Relaxed surfaces of TiO2 (Pbcn)

Miller indices refer to the conventional cell with roughly a = 4.5 Å, b = 5.5 Å, c = 4.9 Å. A slab's termination, or an adsorbate's site, needn't be the most stable one. Unless it was free, the lattice is the bulk crystal's, which may come from another functional.

A (010) slab with H2O added as an adsorbate (2 H, 33 O and 16 Ti atoms), relaxed in r2SCAN with the first 16 atoms held:
51
Lattice="4.5454 4.8937 0 -4.5454 4.8937 0 0 0 24.4238" pbc="T T F"
O -1.127 2.638 6.053
O -3.429 4.71 6.053
O 1.117 4.71 6.053
O -1.128 7.532 6.053
Ti -0.006 1.228 6.631
Ti -0.006 6.121 6.63
Ti -2.279 3.675 7.083
Ti 2.267 3.675 7.083
O 1.215 2.123 7.599
O -1.226 5.225 7.599
O 3.319 5.225 7.6
O 1.215 7.017 7.599
O -1.221 2.816 8.828
O -3.335 4.533 8.828
O 1.21 4.533 8.828
O -1.221 7.709 8.828
Ti -2.279 6.122 9.225
Ti 2.267 6.12 9.225
Ti -0.009 3.676 9.946
Ti -0.004 8.566 9.947
O 1.039 2.067 10.331
O -1.051 5.284 10.331
O 3.498 5.282 10.324
O 1.039 6.957 10.327
O -1.054 2.846 11.594
O -3.505 4.514 11.601
O 1.039 4.505 11.593
O -1.048 7.723 11.59
Ti -0.007 1.236 11.967
Ti -0.002 6.116 11.974
Ti -2.289 3.675 12.711
Ti 2.275 3.669 12.696
O 1.222 2.068 13.106
O -1.232 5.274 13.112
O 3.327 5.26 13.058
O 1.221 6.972 13.068
O -1.193 2.794 14.298
O 1.226 4.553 14.302
O -1.203 7.674 14.334
O -3.331 4.545 14.403
Ti -2.293 6.08 14.808
Ti 2.299 6.118 14.796
Ti 0.01 3.678 15.282
Ti -0.053 8.512 15.412
O 3.437 5.138 15.839
O 1.198 7.1 15.846
O 1.162 2.295 15.902
O -1.089 5.104 15.889
H -1.896 7.698 17.103
H -0.664 6.765 17.195
O -0.925 7.702 17.217

A (010) slab with H2O added as an adsorbate (2 H, 33 O and 16 Ti atoms), relaxed in r2SCAN with the first 16 atoms held:
51
Lattice="4.5454 4.8937 0 -4.5454 4.8937 0 0 0 24.4238" pbc="T T F"
O -1.127 2.638 6.053
O -3.429 4.71 6.053
O 1.117 4.71 6.053
O -1.128 7.532 6.053
Ti -0.006 1.228 6.631
Ti -0.006 6.121 6.63
Ti -2.279 3.675 7.083
Ti 2.267 3.675 7.083
O 1.215 2.123 7.599
O -1.226 5.225 7.599
O 3.319 5.225 7.6
O 1.215 7.017 7.599
O -1.221 2.816 8.828
O -3.335 4.533 8.828
O 1.21 4.533 8.828
O -1.221 7.709 8.828
Ti -2.277 6.12 9.223
Ti 2.267 6.119 9.22
Ti -0.012 8.576 9.949
Ti -0.004 3.668 9.953
O 1.039 2.062 10.322
O -1.044 5.284 10.318
O 3.495 5.287 10.331
O 1.036 6.96 10.328
O -1.04 2.823 11.595
O -3.494 4.496 11.594
O 1.039 4.525 11.6
O -1.062 7.754 11.6
Ti -0.002 6.146 11.938
Ti 0.01 1.211 11.972
Ti -2.282 3.606 12.715
Ti 2.259 3.724 12.732
O -1.216 5.253 13.045
O 1.21 2.102 13.057
O 3.321 5.296 13.12
O 1.215 6.949 13.095
O -3.324 4.525 14.264
O -1.211 7.698 14.28
O -1.228 2.798 14.433
O 1.241 4.559 14.452
Ti -2.199 6.074 14.606
Ti 2.32 6.101 14.917
Ti 0.028 8.54 15.286
Ti -0.064 3.769 15.504
O 1.132 2.087 15.799
O -1.179 5.261 15.793
O 3.495 5.06 15.917
O 1.113 7.153 15.907
H 1.119 1.941 16.752
O 0.053 3.607 17.355
H -0.413 4.291 17.844

A (010) slab with NH3 added as an adsorbate (3 H, 1 N, 32 O and 16 Ti atoms), relaxed in r2SCAN with the first 16 atoms held:
52
Lattice="4.5454 4.8937 0 -4.5454 4.8937 0 0 0 24.4238" pbc="T T F"
O -1.127 2.638 6.053
O -3.429 4.71 6.053
O 1.117 4.71 6.053
O -1.128 7.532 6.053
Ti -0.006 1.228 6.631
Ti -0.006 6.121 6.63
Ti -2.279 3.675 7.083
Ti 2.267 3.675 7.083
O 1.215 2.123 7.599
O -1.226 5.225 7.599
O 3.319 5.225 7.6
O 1.215 7.017 7.599
O -1.221 2.816 8.828
O -3.335 4.533 8.828
O 1.21 4.533 8.828
O -1.221 7.709 8.828
Ti -2.276 6.108 9.226
Ti 2.267 6.121 9.22
Ti 0.005 3.654 9.954
Ti -0.036 8.59 9.953
O 1.05 2.059 10.329
O -1.037 5.275 10.319
O 3.484 5.29 10.341
O 1.035 6.968 10.327
O -1.026 2.807 11.564
O -3.494 4.519 11.581
O 1.061 4.523 11.634
O -1.068 7.765 11.606
Ti 0.013 6.16 11.915
Ti 0.03 1.225 12.008
Ti -2.294 3.587 12.658
Ti 2.272 3.738 12.784
O -1.165 5.213 13.044
O 1.23 2.086 13.087
O 1.18 6.99 13.069
O 3.38 5.262 13.201
O -1.171 2.727 14.267
O -3.226 4.494 14.262
O -1.199 7.609 14.267
O 1.382 4.524 14.607
Ti -2.052 5.969 14.616
Ti 2.531 6.055 15.121
Ti 0.124 8.4 15.203
Ti -0.051 3.561 15.415
O -1.074 5.067 15.821
O 1.298 2.06 15.875
O 1.116 7.03 15.899
O 3.716 4.846 16.02
H 0.843 1.428 16.447
N -1.012 2.524 16.878
H -1.822 2.968 17.289
H -0.613 1.91 17.577

A (010) slab with NH3 added as an adsorbate (3 H, 1 N, 32 O and 16 Ti atoms), relaxed in r2SCAN with the first 16 atoms held:
52
Lattice="4.5454 4.8937 0 -4.5454 4.8937 0 0 0 24.4238" pbc="T T F"
O -1.127 2.638 6.053
O -3.429 4.71 6.053
O 1.117 4.71 6.053
O -1.128 7.532 6.053
Ti -0.006 1.228 6.631
Ti -0.006 6.121 6.63
Ti -2.279 3.675 7.083
Ti 2.267 3.675 7.083
O 1.215 2.123 7.599
O -1.226 5.225 7.599
O 3.319 5.225 7.6
O 1.215 7.017 7.599
O -1.221 2.816 8.828
O -3.335 4.533 8.828
O 1.21 4.533 8.828
O -1.221 7.709 8.828
Ti -2.279 6.117 9.227
Ti 2.27 6.132 9.228
Ti 0.011 3.675 9.951
Ti -0.011 8.568 9.953
O 1.032 2.056 10.331
O -1.043 5.279 10.321
O 3.484 5.278 10.349
O 1.036 6.97 10.324
O -1.1 2.809 11.57
O -3.481 4.53 11.588
O 1.079 4.535 11.568
O -1.082 7.708 11.597
Ti -0.01 1.183 11.968
Ti -0.011 6.141 11.954
Ti 2.19 3.61 12.732
Ti -2.192 3.731 12.689
O 1.02 2.196 13.049
O -1.12 5.215 13.034
O 1.145 7.092 13.138
O 3.539 5.019 13.229
O 1.206 4.727 14.268
O -1.355 2.863 14.356
O -3.231 4.891 14.493
O -1.482 7.622 14.46
Ti 1.902 6.459 14.877
Ti -0.35 9.022 14.944
Ti -0.036 3.827 15.23
Ti -2.374 6.189 15.414
O 0.846 7.518 15.804
O 3.251 5.308 15.876
O 0.968 2.621 16.116
O -0.914 5.197 16.061
H -3.079 4.261 17.325
N -3.179 5.273 17.328
H 0.389 0.632 17.446
H -2.643 5.652 18.098

A (010) slab with NH3 added as an adsorbate (3 H, 1 N, 32 O and 16 Ti atoms), relaxed in r2SCAN with the first 16 atoms held:
52
Lattice="4.5454 4.8937 0 -4.5454 4.8937 0 0 0 24.4238" pbc="T T F"
O -1.127 2.638 6.053
O -3.429 4.71 6.053
O 1.117 4.71 6.053
O -1.128 7.532 6.053
Ti -0.006 1.228 6.631
Ti -0.006 6.121 6.63
Ti -2.279 3.675 7.083
Ti 2.267 3.675 7.083
O 1.215 2.123 7.599
O -1.226 5.225 7.599
O 3.319 5.225 7.6
O 1.215 7.017 7.599
O -1.221 2.816 8.828
O -3.335 4.533 8.828
O 1.21 4.533 8.828
O -1.221 7.709 8.828
Ti -2.279 6.121 9.226
Ti 2.268 6.124 9.226
Ti -0.001 3.674 9.945
Ti -0.006 8.569 9.947
O 1.04 2.065 10.332
O -1.051 5.281 10.331
O 3.497 5.285 10.326
O 1.037 6.96 10.324
O -1.053 2.843 11.595
O -3.509 4.519 11.595
O 1.042 4.502 11.59
O -1.052 7.724 11.599
Ti -0.01 1.229 11.975
Ti -0.008 6.111 11.969
Ti -2.28 3.68 12.697
Ti 2.274 3.67 12.708
O 1.217 2.073 13.115
O -1.234 5.278 13.108
O 3.317 5.263 13.067
O 1.205 6.985 13.059
O -1.245 2.796 14.304
O 1.181 4.556 14.284
O -3.35 4.578 14.361
O -1.231 7.697 14.401
Ti 2.221 6.131 14.789
Ti -2.273 6.173 14.827
Ti -0.024 3.682 15.272
Ti 0.023 8.638 15.409
O 3.321 5.139 15.848
O 1.082 7.08 15.835
O 1.083 2.268 15.896
O -1.158 5.066 15.907
H -2.704 4.501 17.218
N -3.701 4.352 17.381
H -4.118 5.228 17.674
H 0.737 8.539 18.097

A (010) slab (32 O and 16 Ti atoms), relaxed in r2SCAN with the first 16 atoms held:
48
Lattice="4.5454 4.8937 0 -4.5454 4.8937 0 0 0 24.4238" pbc="T T F"
O -1.127 2.638 6.053
O -3.429 4.71 6.053
O 1.117 4.71 6.053
O -1.128 7.532 6.053
Ti -0.006 1.228 6.631
Ti -0.006 6.121 6.63
Ti -2.279 3.675 7.083
Ti 2.267 3.675 7.083
O 1.215 2.123 7.599
O -1.226 5.225 7.599
O 3.319 5.225 7.6
O 1.215 7.017 7.599
O -1.221 2.816 8.828
O -3.335 4.533 8.828
O 1.21 4.533 8.828
O -1.221 7.709 8.828
Ti -2.278 6.121 9.227
Ti 2.267 6.121 9.227
Ti -0.005 3.674 9.945
Ti -0.006 8.568 9.945
O 1.04 2.066 10.33
O -1.051 5.282 10.33
O 3.495 5.282 10.33
O 1.04 6.96 10.33
O -1.051 2.835 11.593
O -3.506 4.513 11.593
O 1.04 4.513 11.592
O -1.051 7.729 11.593
Ti -0.006 1.228 11.977
Ti -0.006 6.121 11.977
Ti -2.279 3.674 12.695
Ti 2.267 3.675 12.695
O 1.21 2.087 13.094
O -1.221 5.262 13.094
O 3.324 5.262 13.094
O 1.21 6.98 13.094
O -1.226 2.778 14.324
O -3.331 4.572 14.324
O 1.215 4.571 14.323
O -1.226 7.671 14.324
Ti -2.279 6.122 14.84
Ti 2.266 6.122 14.841
Ti -0.006 3.675 15.292
Ti -0.007 8.569 15.293
O 1.116 2.264 15.87
O -1.128 5.085 15.87
O 3.417 5.085 15.871
O 1.116 7.158 15.87
